Relaxed crystal structures

InGa2AlO6 (C2/c), relaxed in r2SCANh:
{"group": "C2/c", "cell": {"a": 9.405, "b": 8.965, "c": 5.234, "beta": 98.15}, "sites": [["In", "4e", 0, 0.0942, 0.25], ["Ga", "8f", 0.184, 0.4078, 0.2955], ["Al", "4e", 0, 0.7225, 0.25], ["O", "8f", 0.1052, 0.2639, 0.0772], ["O", "8f", 0.1163, 0.1016, 0.6389], ["O", "8f", 0.1315, 0.4136, 0.6266]]}

LuIn8Ga16Al7O48 (C2), relaxed in r2SCANh:
{"group": "C2", "cell": {"a": 10.531, "b": 18.01, "c": 10.142, "beta": 112.4}, "sites": [["Lu", "2a", 0, 0, 0], ["In", "2a", 0, 0.1919, 0], ["In", "2a", 0, 0.6894, 0], ["In", "2b", 0, 0.3448, 0.5], ["In", "2b", 0, 0.8449, 0.5], ["In", "4c", 0.2439, 0.5976, 0.9971], ["In", "4c", 0.2489, 0.9404, 0.4953], ["Ga", "4c", 0.0673, 0.6884, 0.6829], ["Ga", "4c", 0.0707, 0.1889, 0.6852], ["Ga", "4c", 0.0707, 0.3451, 0.1863], ["Ga", "4c", 0.0726, 0.8423, 0.1901], ["Ga", "4c", 0.1695, 0.437, 0.8095], ["Ga", "4c", 0.1814, 0.5966, 0.3157], ["Ga", "4c", 0.1841, 0.0996, 0.3204], ["Ga", "4c", 0.186, 0.9379, 0.8109], ["Al", "2a", 0, 0.5028, 0], ["Al", "2b", 0, 0.0326, 0.5], ["Al", "2b", 0, 0.5312, 0.5], ["Al", "4c", 0.2496, 0.2543, 0.4995], ["Al", "4c", 0.2495, 0.782, 0.0005], ["O", "4c", 0.1088, 0.4438, 0.6128], ["O", "4c", 0.1104, 0.51, 0.895], ["O", "4c", 0.1112, 0.026, 0.3935], ["O", "4c", 0.111, 0.5921, 0.1166], ["O", "4c", 0.1133, 0.5248, 0.3963], ["O", "4c", 0.1143, 0.9426, 0.6125], ["O", "4c", 0.1194, 0.3477, 0.8668], ["O", "4c", 0.1202, 0.8524, 0.871], ["O", "4c", 0.1212, 0.1876, 0.3696], ["O", "4c", 0.1232, 0.1001, 0.1223], ["O", "4c", 0.1241, 0.4346, 0.132], ["O", "4c", 0.1236, 0.6858, 0.3693], ["O", "4c", 0.1255, 0.5997, 0.6297], ["O", "4c", 0.1262, 0.0158, 0.8806], ["O", "4c", 0.1275, 0.1008, 0.6283], ["O", "4c", 0.1333, 0.6951, 0.8818], ["O", "4c", 0.1372, 0.1937, 0.8843], ["O", "4c", 0.1375, 0.3424, 0.3851], ["O", "4c", 0.1367, 0.84, 0.387], ["O", "4c", 0.1395, 0.2614, 0.6063], ["O", "4c", 0.1385, 0.7602, 0.6057], ["O", "4c", 0.1389, 0.7729, 0.1047], ["O", "4c", 0.1409, 0.2753, 0.105], ["O", "4c", 0.1452, 0.9293, 0.1521]]}

LaIn8Ga16Al7O48 (C2), relaxed in r2SCANh:
{"group": "C2", "cell": {"a": 10.55, "b": 18.039, "c": 10.178, "beta": 111.99}, "sites": [["La", "2a", 0, 0, 0], ["In", "2a", 0, 0.2014, 0], ["In", "2a", 0, 0.6981, 0], ["In", "2b", 0, 0.3533, 0.5], ["In", "2b", 0, 0.8533, 0.5], ["In", "4c", 0.242, 0.6079, 0.9954], ["In", "4c", 0.2479, 0.9496, 0.4911], ["Ga", "4c", 0.0664, 0.6968, 0.6829], ["Ga", "4c", 0.0713, 0.198, 0.6859], ["Ga", "4c", 0.073, 0.3535, 0.1879], ["Ga", "4c", 0.0763, 0.848, 0.1962], ["Ga", "4c", 0.1611, 0.4452, 0.8038], ["Ga", "4c", 0.1819, 0.6055, 0.3152], ["Ga", "4c", 0.1851, 0.1097, 0.3211], ["Ga", "4c", 0.1875, 0.948, 0.8077], ["Al", "2a", 0, 0.5116, 0], ["Al", "2b", 0, 0.0426, 0.5], ["Al", "2b", 0, 0.5399, 0.5], ["Al", "4c", 0.2492, 0.2631, 0.4982], ["Al", "4c", 0.2495, 0.2915, 0.9975], ["O", "4c", 0.1041, 0.4533, 0.6097], ["O", "4c", 0.1097, 0.6014, 0.1167], ["O", "4c", 0.1109, 0.0357, 0.3927], ["O", "4c", 0.1112, 0.5187, 0.8958], ["O", "4c", 0.1152, 0.5338, 0.3972], ["O", "4c", 0.1145, 0.9512, 0.6107], ["O", "4c", 0.1164, 0.356, 0.8653], ["O", "4c", 0.1167, 0.8654, 0.8752], ["O", "4c", 0.1205, 0.1973, 0.3697], ["O", "4c", 0.1234, 0.4433, 0.1323], ["O", "4c", 0.1241, 0.6946, 0.3697], ["O", "4c", 0.1248, 0.6085, 0.6292], ["O", "4c", 0.1274, 0.1106, 0.6263], ["O", "4c", 0.1277, 0.1129, 0.1249], ["O", "4c", 0.1323, 0.0291, 0.8726], ["O", "4c", 0.1316, 0.7053, 0.8809], ["O", "4c", 0.1369, 0.8471, 0.3905], ["O", "4c", 0.1376, 0.2033, 0.8842], ["O", "4c", 0.1384, 0.3517, 0.3856], ["O", "4c", 0.1383, 0.7688, 0.6071], ["O", "4c", 0.139, 0.7809, 0.1045], ["O", "4c", 0.1398, 0.2707, 0.6065], ["O", "4c", 0.1421, 0.2848, 0.1042], ["O", "4c", 0.1599, 0.934, 0.1744]]}

PbIn8Ga16Al6SiO48 (C2), no spin, relaxed in r2SCANh:
{"group": "C2", "cell": {"a": 10.531, "b": 17.992, "c": 10.162, "beta": 112.27}, "sites": [["Pb", "2a", 0, -0.0001, 0], ["In", "2a", 0, 0.2011, 0], ["In", "2a", 0, 0.6982, 0], ["In", "2b", 0, 0.3533, 0.5], ["In", "2b", 0, 0.8519, 0.5], ["In", "4c", 0.2454, 0.6071, 0.9993], ["In", "4c", 0.2426, 0.9476, 0.4791], ["Ga", "4c", 0.0648, 0.6957, 0.683], ["Ga", "4c", 0.0715, 0.1975, 0.6859], ["Ga", "4c", 0.0731, 0.3547, 0.1889], ["Ga", "4c", 0.0725, 0.8501, 0.1924], ["Ga", "4c", 0.1642, 0.4469, 0.8056], ["Ga", "4c", 0.1812, 0.6036, 0.3168], ["Ga", "4c", 0.185, 0.1088, 0.3201], ["Ga", "4c", 0.1862, 0.9489, 0.8072], ["Al", "2a", 0, 0.5122, 0], ["Al", "2b", 0, 0.0418, 0.5], ["Si", "2b", 0, 0.5384, 0.5], ["Al", "4c", 0.2499, 0.262, 0.4994], ["Al", "4c", 0.249, 0.2923, 0.9983], ["O", "4c", 0.0972, 0.4591, 0.6075], ["O", "4c", 0.1089, 0.6009, 0.1184], ["O", "4c", 0.1121, 0.0368, 0.3955], ["O", "4c", 0.1116, 0.5196, 0.8959], ["O", "4c", 0.1109, 0.5338, 0.405], ["O", "4c", 0.1162, 0.9507, 0.6086], ["O", "4c", 0.117, 0.3574, 0.8639], ["O", "4c", 0.1205, 0.864, 0.8729], ["O", "4c", 0.1211, 0.1966, 0.3702], ["O", "4c", 0.1234, 0.4445, 0.1336], ["O", "4c", 0.1251, 0.6927, 0.371], ["O", "4c", 0.1171, 0.6049, 0.6225], ["O", "4c", 0.1285, 0.1104, 0.6254], ["O", "4c", 0.1303, 0.1135, 0.1259], ["O", "4c", 0.1285, 0.0311, 0.8649], ["O", "4c", 0.1315, 0.7037, 0.8807], ["O", "4c", 0.1335, 0.8437, 0.389], ["O", "4c", 0.1376, 0.2046, 0.884], ["O", "4c", 0.1389, 0.3526, 0.3883], ["O", "4c", 0.1389, 0.7663, 0.6073], ["O", "4c", 0.1378, 0.7828, 0.1025], ["O", "4c", 0.1398, 0.2708, 0.607], ["O", "4c", 0.1409, 0.2856, 0.1043], ["O", "4c", 0.1656, 0.9368, 0.1983]]}

MgIn8Ga16Al6TeO48 (C2), no spin, relaxed in r2SCANh:
{"group": "C2", "cell": {"a": 10.561, "b": 18.049, "c": 10.159, "beta": 112.15}, "sites": [["Te", "2a", 0, 0.0019, 0], ["In", "2a", 0, 0.1937, 0], ["In", "2a", 0, 0.6909, 0], ["In", "2b", 0, 0.3432, 0.5], ["In", "2b", 0, 0.8453, 0.5], ["In", "4c", 0.2393, 0.5991, 0.9923], ["In", "4c", 0.2499, 0.9405, 0.4961], ["Ga", "4c", 0.0679, 0.689, 0.6828], ["Ga", "4c", 0.0709, 0.1888, 0.6859], ["Ga", "4c", 0.0722, 0.3451, 0.1876], ["Ga", "4c", 0.0728, 0.8428, 0.1917], ["Ga", "4c", 0.1658, 0.436, 0.8073], ["Ga", "4c", 0.1833, 0.5968, 0.3145], ["Ga", "4c", 0.1821, 0.0992, 0.3219], ["Ga", "4c", 0.1858, 0.9379, 0.81], ["Al", "2a", 0, 0.5025, 0], ["Al", "2b", 0, 0.0325, 0.5], ["Mg", "2b", 0, 0.5311, 0.5], ["Al", "4c", 0.2499, 0.2542, 0.4987], ["Al", "4c", 0.2493, 0.7827, 0.0001], ["O", "4c", 0.1135, 0.4365, 0.6151], ["O", "4c", 0.1118, 0.5094, 0.8967], ["O", "4c", 0.1087, 0.0252, 0.3916], ["O", "4c", 0.1115, 0.5934, 0.1146], ["O", "4c", 0.1207, 0.5224, 0.3881], ["O", "4c", 0.1129, 0.9427, 0.6134], ["O", "4c", 0.1182, 0.3473, 0.869], ["O", "4c", 0.1197, 0.8537, 0.8719], ["O", "4c", 0.1196, 0.1878, 0.3664], ["O", "4c", 0.1157, 0.0961, 0.1174], ["O", "4c", 0.1251, 0.4341, 0.1303], ["O", "4c", 0.123, 0.6854, 0.3698], ["O", "4c", 0.1359, 0.6018, 0.6442], ["O", "4c", 0.1258, 0.0169, 0.884], ["O", "4c", 0.1259, 0.1006, 0.6293], ["O", "4c", 0.1333, 0.697, 0.8825], ["O", "4c", 0.1375, 0.193, 0.8857], ["O", "4c", 0.1386, 0.3411, 0.3846], ["O", "4c", 0.1361, 0.8401, 0.387], ["O", "4c", 0.14, 0.2599, 0.6056], ["O", "4c", 0.1379, 0.7612, 0.6056], ["O", "4c", 0.1388, 0.7743, 0.1046], ["O", "4c", 0.142, 0.2748, 0.1062], ["O", "4c", 0.1467, 0.9305, 0.1539]]}

In8Ga16Al6SnSiO48 (C2), no spin, relaxed in r2SCANh:
{"group": "C2", "cell": {"a": 10.53, "b": 18.034, "c": 10.154, "beta": 112.64}, "sites": [["Sn", "2a", 0, 0.0014, 0], ["In", "2a", 0, 0.1922, 0], ["In", "2a", 0, 0.6897, 0], ["In", "2b", 0, 0.3451, 0.5], ["In", "2b", 0, 0.8442, 0.5], ["In", "4c", 0.2454, 0.5985, 1.0004], ["In", "4c", 0.2483, 0.9393, 0.4956], ["Ga", "4c", 0.0661, 0.6883, 0.6825], ["Ga", "4c", 0.0701, 0.1889, 0.6844], ["Ga", "4c", 0.0697, 0.3459, 0.1851], ["Ga", "4c", 0.071, 0.8429, 0.1882], ["Ga", "4c", 0.1701, 0.4396, 0.8104], ["Ga", "4c", 0.1803, 0.5964, 0.3166], ["Ga", "4c", 0.1852, 0.0984, 0.3217], ["Ga", "4c", 0.1852, 0.9373, 0.8119], ["Al", "2a", 0, 0.5037, 0], ["Al", "2b", 0, 0.0321, 0.5], ["Si", "2b", 0, 0.5312, 0.5], ["Al", "4c", 0.2495, 0.2538, 0.5], ["Al", "4c", 0.2504, 0.7827, 0.0017], ["O", "4c", 0.1048, 0.4502, 0.6099], ["O", "4c", 0.1099, 0.5117, 0.8955], ["O", "4c", 0.1135, 0.0258, 0.397], ["O", "4c", 0.1111, 0.5917, 0.1184], ["O", "4c", 0.1065, 0.526, 0.4015], ["O", "4c", 0.1146, 0.9427, 0.6131], ["O", "4c", 0.1202, 0.3496, 0.8652], ["O", "4c", 0.1216, 0.8515, 0.871], ["O", "4c", 0.1227, 0.1865, 0.3711], ["O", "4c", 0.1234, 0.0976, 0.1228], ["O", "4c", 0.1244, 0.4357, 0.1331], ["O", "4c", 0.1245, 0.6852, 0.3704], ["O", "4c", 0.1172, 0.5971, 0.6213], ["O", "4c", 0.1209, 0.0148, 0.8824], ["O", "4c", 0.1282, 0.1001, 0.6292], ["O", "4c", 0.1331, 0.6947, 0.8807], ["O", "4c", 0.1368, 0.1954, 0.8831], ["O", "4c", 0.1364, 0.3429, 0.385], ["O", "4c", 0.1367, 0.8395, 0.3865], ["O", "4c", 0.1389, 0.2615, 0.6055], ["O", "4c", 0.1387, 0.7589, 0.6049], ["O", "4c", 0.139, 0.7736, 0.1045], ["O", "4c", 0.1404, 0.2765, 0.104], ["O", "4c", 0.1434, 0.932, 0.1533]]}

MgIn8Ga16Al6PoO48 (C2), relaxed in HSEsol:
{"group": "C2", "cell": {"a": 10.523, "b": 17.983, "c": 10.122, "beta": 112.14}, "sites": [["Po", "2a", 0, -0.0005, 0], ["In", "2a", 0, 0.1935, 0], ["In", "2a", 0, 0.6902, 0], ["In", "2b", 0, 0.3433, 0.5], ["In", "2b", 0, 0.8453, 0.5], ["In", "4c", 0.239, 0.5993, 0.9923], ["In", "4c", 0.2499, 0.9407, 0.4958], ["Ga", "4c", 0.0676, 0.689, 0.6825], ["Ga", "4c", 0.0712, 0.189, 0.6859], ["Ga", "4c", 0.0721, 0.3445, 0.1877], ["Ga", "4c", 0.073, 0.8408, 0.1932], ["Ga", "4c", 0.1645, 0.4355, 0.8067], ["Ga", "4c", 0.1833, 0.5969, 0.3145], ["Ga", "4c", 0.1828, 0.1002, 0.3224], ["Ga", "4c", 0.1873, 0.9376, 0.8089], ["Al", "2a", 0, 0.5025, 0], ["Al", "2b", 0, 0.0326, 0.5], ["Mg", "2b", 0, 0.5312, 0.5], ["Al", "4c", 0.2496, 0.2546, 0.4984], ["Al", "4c", 0.2494, 0.7822, 0.0005], ["O", "4c", 0.1136, 0.4364, 0.6148], ["O", "4c", 0.1123, 0.5093, 0.8967], ["O", "4c", 0.109, 0.0254, 0.3909], ["O", "4c", 0.111, 0.5932, 0.1145], ["O", "4c", 0.1208, 0.5223, 0.388], ["O", "4c", 0.113, 0.9424, 0.6124], ["O", "4c", 0.118, 0.3468, 0.8686], ["O", "4c", 0.119, 0.8542, 0.8725], ["O", "4c", 0.1192, 0.1884, 0.3671], ["O", "4c", 0.1191, 0.0988, 0.1192], ["O", "4c", 0.1241, 0.4336, 0.1304], ["O", "4c", 0.1231, 0.6856, 0.3695], ["O", "4c", 0.135, 0.6021, 0.6424], ["O", "4c", 0.1294, 0.0174, 0.8809], ["O", "4c", 0.126, 0.101, 0.6286], ["O", "4c", 0.1327, 0.697, 0.8824], ["O", "4c", 0.1378, 0.193, 0.8857], ["O", "4c", 0.1386, 0.3414, 0.3849], ["O", "4c", 0.1364, 0.84, 0.388], ["O", "4c", 0.1401, 0.2604, 0.606], ["O", "4c", 0.1377, 0.7614, 0.6059], ["O", "4c", 0.1386, 0.7732, 0.1046], ["O", "4c", 0.1419, 0.2747, 0.106], ["O", "4c", 0.148, 0.928, 0.1544]]}

BiIn8Ga16Al7O48 (C2), relaxed in r2SCANh:
{"group": "C2", "cell": {"a": 10.546, "b": 18.032, "c": 10.166, "beta": 112.15}, "sites": [["Bi", "2a", 0, 0, 0], ["In", "2a", 0, 0.1964, 0], ["In", "2a", 0, 0.6932, 0], ["In", "2b", 0, 0.3479, 0.5], ["In", "2b", 0, 0.848, 0.5], ["In", "4c", 0.2421, 0.6023, 0.9962], ["In", "4c", 0.2479, 0.9439, 0.492], ["Ga", "4c", 0.0666, 0.6916, 0.6827], ["Ga", "4c", 0.071, 0.1925, 0.6856], ["Ga", "4c", 0.0723, 0.3485, 0.1876], ["Ga", "4c", 0.0738, 0.8444, 0.1931], ["Ga", "4c", 0.1639, 0.4403, 0.8058], ["Ga", "4c", 0.1818, 0.6, 0.3156], ["Ga", "4c", 0.1848, 0.1037, 0.3214], ["Ga", "4c", 0.1868, 0.9421, 0.8089], ["Al", "2a", 0, 0.5063, 0], ["Al", "2b", 0, 0.0367, 0.5], ["Al", "2b", 0, 0.5343, 0.5], ["Al", "4c", 0.2496, 0.2577, 0.4989], ["Al", "4c", 0.2499, 0.2863, 0.9984], ["O", "4c", 0.1054, 0.4477, 0.6107], ["O", "4c", 0.1099, 0.5961, 0.1168], ["O", "4c", 0.111, 0.03, 0.3932], ["O", "4c", 0.1113, 0.5135, 0.8959], ["O", "4c", 0.1145, 0.9459, 0.6113], ["O", "4c", 0.1147, 0.5283, 0.3971], ["O", "4c", 0.1174, 0.3511, 0.866], ["O", "4c", 0.1191, 0.8581, 0.8731], ["O", "4c", 0.1208, 0.1915, 0.3693], ["O", "4c", 0.1237, 0.4381, 0.1322], ["O", "4c", 0.1239, 0.689, 0.3697], ["O", "4c", 0.1252, 0.603, 0.6298], ["O", "4c", 0.1257, 0.106, 0.1234], ["O", "4c", 0.1274, 0.105, 0.6268], ["O", "4c", 0.1299, 0.0233, 0.8731], ["O", "4c", 0.1323, 0.6994, 0.8812], ["O", "4c", 0.1364, 0.8422, 0.3889], ["O", "4c", 0.1375, 0.198, 0.8843], ["O", "4c", 0.1383, 0.3461, 0.3856], ["O", "4c", 0.1383, 0.7634, 0.6064], ["O", "4c", 0.1386, 0.7765, 0.1041], ["O", "4c", 0.1396, 0.2651, 0.6063], ["O", "4c", 0.1417, 0.2793, 0.1047], ["O", "4c", 0.1554, 0.9309, 0.1695]]}

BiIn8Ga16Al7O48 (C2), relaxed in HSEsol:
{"group": "C2", "cell": {"a": 10.5, "b": 17.934, "c": 10.12, "beta": 112.21}, "sites": [["Bi", "2a", 0, 0, 0], ["In", "2a", 0, 0.196, 0], ["In", "2a", 0, 0.6928, 0], ["In", "2b", 0, 0.3476, 0.5], ["In", "2b", 0, 0.8477, 0.5], ["In", "4c", 0.2421, 0.602, 0.9962], ["In", "4c", 0.248, 0.9435, 0.4921], ["Ga", "4c", 0.0665, 0.6913, 0.6826], ["Ga", "4c", 0.071, 0.1922, 0.6857], ["Ga", "4c", 0.0723, 0.3482, 0.1876], ["Ga", "4c", 0.0737, 0.8441, 0.1931], ["Ga", "4c", 0.1641, 0.4399, 0.8059], ["Ga", "4c", 0.1818, 0.5996, 0.3156], ["Ga", "4c", 0.1848, 0.1032, 0.3214], ["Ga", "4c", 0.1866, 0.9419, 0.809], ["Al", "2a", 0, 0.5062, 0], ["Al", "2b", 0, 0.036, 0.5], ["Al", "2b", 0, 0.5338, 0.5], ["Al", "4c", 0.2495, 0.2575, 0.4989], ["Al", "4c", 0.25, 0.2857, 0.9985], ["O", "4c", 0.1055, 0.4471, 0.6105], ["O", "4c", 0.1099, 0.5958, 0.1165], ["O", "4c", 0.1112, 0.0294, 0.3932], ["O", "4c", 0.1114, 0.5134, 0.8958], ["O", "4c", 0.1145, 0.9455, 0.6112], ["O", "4c", 0.1147, 0.5277, 0.397], ["O", "4c", 0.1173, 0.3507, 0.8659], ["O", "4c", 0.1191, 0.8578, 0.8731], ["O", "4c", 0.1206, 0.1912, 0.3692], ["O", "4c", 0.1239, 0.4379, 0.1323], ["O", "4c", 0.1238, 0.6887, 0.3697], ["O", "4c", 0.1253, 0.6027, 0.6298], ["O", "4c", 0.1256, 0.1056, 0.1231], ["O", "4c", 0.1275, 0.1046, 0.6269], ["O", "4c", 0.1295, 0.0232, 0.8732], ["O", "4c", 0.1323, 0.699, 0.8814], ["O", "4c", 0.1364, 0.842, 0.389], ["O", "4c", 0.1375, 0.1975, 0.8845], ["O", "4c", 0.1382, 0.3458, 0.3858], ["O", "4c", 0.1382, 0.7632, 0.6065], ["O", "4c", 0.1385, 0.7759, 0.1043], ["O", "4c", 0.1395, 0.2649, 0.6064], ["O", "4c", 0.1416, 0.2788, 0.1048], ["O", "4c", 0.1551, 0.9307, 0.1691]]}

ScIn8Ga16Al7O48 (C2), relaxed in r2SCANh:
{"group": "C2", "cell": {"a": 10.511, "b": 17.985, "c": 10.125, "beta": 112.54}, "sites": [["Sc", "2a", 0, 0, 0], ["In", "2a", 0, 0.189, 0], ["In", "2a", 0, 0.6872, 0], ["In", "2b", 0, 0.3428, 0.5], ["In", "2b", 0, 0.8428, 0.5], ["In", "4c", 0.2461, 0.5944, 0.998], ["In", "4c", 0.2492, 0.9379, 0.497], ["Ga", "4c", 0.0679, 0.6863, 0.6832], ["Ga", "4c", 0.0702, 0.1866, 0.6848], ["Ga", "4c", 0.0699, 0.3433, 0.1855], ["Ga", "4c", 0.071, 0.8416, 0.1875], ["Ga", "4c", 0.1737, 0.4352, 0.8121], ["Ga", "4c", 0.1811, 0.5943, 0.3158], ["Ga", "4c", 0.1831, 0.0964, 0.3192], ["Ga", "4c", 0.1846, 0.9355, 0.8126], ["Al", "2a", 0, 0.5009, 0], ["Al", "2b", 0, 0.0299, 0.5], ["Al", "2b", 0, 0.529, 0.5], ["Al", "4c", 0.2497, 0.2519, 0.4999], ["Al", "4c", 0.2495, 0.7793, 0], ["O", "4c", 0.1112, 0.0233, 0.3941], ["O", "4c", 0.1108, 0.4414, 0.6142], ["O", "4c", 0.1105, 0.5079, 0.8949], ["O", "4c", 0.1124, 0.5225, 0.3958], ["O", "4c", 0.1121, 0.5897, 0.1165], ["O", "4c", 0.1141, 0.9406, 0.6138], ["O", "4c", 0.1204, 0.0954, 0.1206], ["O", "4c", 0.1211, 0.0111, 0.886], ["O", "4c", 0.1207, 0.3459, 0.8675], ["O", "4c", 0.1213, 0.8485, 0.8695], ["O", "4c", 0.1216, 0.1848, 0.3695], ["O", "4c", 0.1232, 0.6835, 0.3689], ["O", "4c", 0.125, 0.4326, 0.1318], ["O", "4c", 0.1261, 0.5974, 0.6302], ["O", "4c", 0.1275, 0.098, 0.6297], ["O", "4c", 0.1343, 0.6921, 0.8825], ["O", "4c", 0.137, 0.1912, 0.8841], ["O", "4c", 0.1371, 0.34, 0.3847], ["O", "4c", 0.1365, 0.8385, 0.3856], ["O", "4c", 0.1384, 0.9294, 0.1435], ["O", "4c", 0.1393, 0.2589, 0.6061], ["O", "4c", 0.1387, 0.7581, 0.6053], ["O", "4c", 0.1388, 0.7713, 0.1047], ["O", "4c", 0.1402, 0.2728, 0.1052]]}

In8Ga16Al7SbO48 (C2), relaxed in r2SCANh:
{"group": "C2", "cell": {"a": 10.54, "b": 18.003, "c": 10.156, "beta": 112.19}, "sites": [["In", "2a", 0, 0, 0], ["In", "2a", 0, 0.5002, 0], ["In", "2b", 0, 0.3458, 0.5], ["In", "2b", 0, 0.8483, 0.5], ["In", "4c", 0.2426, 0.2542, 0.4965], ["In", "4c", 0.2481, 0.5958, 0.9924], ["Ga", "4c", 0.0667, 0.3438, 0.1828], ["Ga", "4c", 0.0705, 0.8445, 0.1856], ["Ga", "4c", 0.0723, 0.001, 0.6873], ["Ga", "4c", 0.0733, 0.4984, 0.6915], ["Ga", "4c", 0.1652, 0.0929, 0.3064], ["Ga", "4c", 0.1818, 0.252, 0.8156], ["Ga", "4c", 0.1842, 0.7548, 0.8206], ["Ga", "4c", 0.1855, 0.5943, 0.3099], ["Al", "2a", 0, 0.1862, 0], ["Al", "2a", 0, 0.6884, 0], ["Al", "2b", 0, 0.1587, 0.5], ["Al", "4c", 0.25, 0.4386, 0.5011], ["Al", "4c", 0.2498, 0.9097, 0.9992], ["Sb", "2b", 0, 0.6543, 0.5], ["O", "4c", 0.1055, 0.0996, 0.1108], ["O", "4c", 0.1108, 0.166, 0.3957], ["O", "4c", 0.1106, 0.2484, 0.6167], ["O", "4c", 0.1108, 0.6818, 0.8938], ["O", "4c", 0.1143, 0.5982, 0.1121], ["O", "4c", 0.1145, 0.1803, 0.8971], ["O", "4c", 0.1177, 0.0036, 0.3666], ["O", "4c", 0.1198, 0.5093, 0.372], ["O", "4c", 0.1211, 0.8432, 0.8686], ["O", "4c", 0.1219, 0.755, 0.6211], ["O", "4c", 0.1238, 0.3411, 0.8698], ["O", "4c", 0.1247, 0.0906, 0.6321], ["O", "4c", 0.1258, 0.2549, 0.1308], ["O", "4c", 0.1259, 0.6742, 0.3775], ["O", "4c", 0.1274, 0.7566, 0.1281], ["O", "4c", 0.1331, 0.3511, 0.3815], ["O", "4c", 0.1363, 0.4946, 0.888], ["O", "4c", 0.1373, 0.85, 0.3845], ["O", "4c", 0.1383, 0.4155, 0.1062], ["O", "4c", 0.1382, 0.998, 0.8854], ["O", "4c", 0.1386, 0.4295, 0.6041], ["O", "4c", 0.1394, 0.9168, 0.106], ["O", "4c", 0.1415, 0.9311, 0.6051], ["O", "4c", 0.1536, 0.5859, 0.6683]]}

YIn8Ga16Al7O48 (C2), relaxed in r2SCANh:
{"group": "C2", "cell": {"a": 10.537, "b": 18.018, "c": 10.149, "beta": 112.31}, "sites": [["Y", "2a", 0, 0, 0], ["In", "2a", 0, 0.1935, 0], ["In", "2a", 0, 0.6908, 0], ["In", "2b", 0, 0.3461, 0.5], ["In", "2b", 0, 0.8462, 0.5], ["In", "4c", 0.2432, 0.5993, 0.9966], ["In", "4c", 0.2487, 0.9419, 0.4945], ["Ga", "4c", 0.067, 0.6897, 0.6828], ["Ga", "4c", 0.0708, 0.1903, 0.6854], ["Ga", "4c", 0.0712, 0.3464, 0.1866], ["Ga", "4c", 0.0735, 0.843, 0.1914], ["Ga", "4c", 0.1676, 0.4381, 0.8083], ["Ga", "4c", 0.1815, 0.598, 0.3156], ["Ga", "4c", 0.1844, 0.1013, 0.3207], ["Ga", "4c", 0.1865, 0.9394, 0.8102], ["Al", "2a", 0, 0.5041, 0], ["Al", "2b", 0, 0.0343, 0.5], ["Al", "2b", 0, 0.5325, 0.5], ["Al", "4c", 0.2495, 0.2557, 0.4993], ["Al", "4c", 0.2496, 0.7835, 0.0008], ["O", "4c", 0.1078, 0.4453, 0.6121], ["O", "4c", 0.1103, 0.5113, 0.895], ["O", "4c", 0.1112, 0.0276, 0.3933], ["O", "4c", 0.1107, 0.5936, 0.1166], ["O", "4c", 0.1137, 0.5263, 0.3965], ["O", "4c", 0.1143, 0.9439, 0.6121], ["O", "4c", 0.1187, 0.3489, 0.8664], ["O", "4c", 0.1194, 0.8546, 0.8719], ["O", "4c", 0.121, 0.1892, 0.3697], ["O", "4c", 0.1245, 0.1024, 0.123], ["O", "4c", 0.1239, 0.4359, 0.1321], ["O", "4c", 0.1237, 0.6872, 0.3694], ["O", "4c", 0.1252, 0.6011, 0.6295], ["O", "4c", 0.1275, 0.1024, 0.6279], ["O", "4c", 0.128, 0.018, 0.8791], ["O", "4c", 0.1329, 0.6968, 0.8815], ["O", "4c", 0.1373, 0.1952, 0.8843], ["O", "4c", 0.1368, 0.8411, 0.3878], ["O", "4c", 0.1377, 0.3439, 0.3852], ["O", "4c", 0.1384, 0.7616, 0.606], ["O", "4c", 0.139, 0.774, 0.1047], ["O", "4c", 0.1395, 0.2629, 0.6064], ["O", "4c", 0.1412, 0.2768, 0.1048], ["O", "4c", 0.1485, 0.9297, 0.1566]]}

In8Ga16Al7SbO48 (C2), no spin, relaxed in r2SCANh:
{"group": "C2", "cell": {"a": 10.539, "b": 18.003, "c": 10.156, "beta": 112.18}, "sites": [["In", "2a", 0, 0, 0], ["In", "2a", 0, 0.5002, 0], ["In", "2b", 0, 0.3458, 0.5], ["In", "2b", 0, 0.8483, 0.5], ["In", "4c", 0.2426, 0.2542, 0.4965], ["In", "4c", 0.2481, 0.5958, 0.9924], ["Ga", "4c", 0.0667, 0.3438, 0.1828], ["Ga", "4c", 0.0705, 0.8445, 0.1856], ["Ga", "4c", 0.0723, 0.001, 0.6873], ["Ga", "4c", 0.0733, 0.4984, 0.6915], ["Ga", "4c", 0.1652, 0.0929, 0.3064], ["Ga", "4c", 0.1818, 0.252, 0.8156], ["Ga", "4c", 0.1842, 0.7548, 0.8206], ["Ga", "4c", 0.1855, 0.5943, 0.3098], ["Al", "2a", 0, 0.1862, 0], ["Al", "2a", 0, 0.6884, 0], ["Al", "2b", 0, 0.1587, 0.5], ["Al", "4c", 0.25, 0.4386, 0.5011], ["Al", "4c", 0.2498, 0.9097, 0.9992], ["Sb", "2b", 0, 0.6542, 0.5], ["O", "4c", 0.1054, 0.0996, 0.1108], ["O", "4c", 0.1108, 0.166, 0.3957], ["O", "4c", 0.1106, 0.2484, 0.6167], ["O", "4c", 0.1108, 0.6818, 0.8938], ["O", "4c", 0.1143, 0.5982, 0.1121], ["O", "4c", 0.1145, 0.1803, 0.8971], ["O", "4c", 0.1177, 0.0036, 0.3666], ["O", "4c", 0.1198, 0.5093, 0.372], ["O", "4c", 0.1211, 0.8432, 0.8686], ["O", "4c", 0.1219, 0.755, 0.6211], ["O", "4c", 0.1238, 0.341, 0.8698], ["O", "4c", 0.1247, 0.0906, 0.6321], ["O", "4c", 0.1258, 0.2549, 0.1308], ["O", "4c", 0.1259, 0.6742, 0.3774], ["O", "4c", 0.1274, 0.7566, 0.1281], ["O", "4c", 0.1331, 0.3511, 0.3815], ["O", "4c", 0.1363, 0.4946, 0.888], ["O", "4c", 0.1373, 0.85, 0.3845], ["O", "4c", 0.1383, 0.4155, 0.1062], ["O", "4c", 0.1382, 0.998, 0.8854], ["O", "4c", 0.1386, 0.4295, 0.6041], ["O", "4c", 0.1394, 0.9168, 0.106], ["O", "4c", 0.1415, 0.9311, 0.6051], ["O", "4c", 0.1536, 0.5859, 0.6684]]}
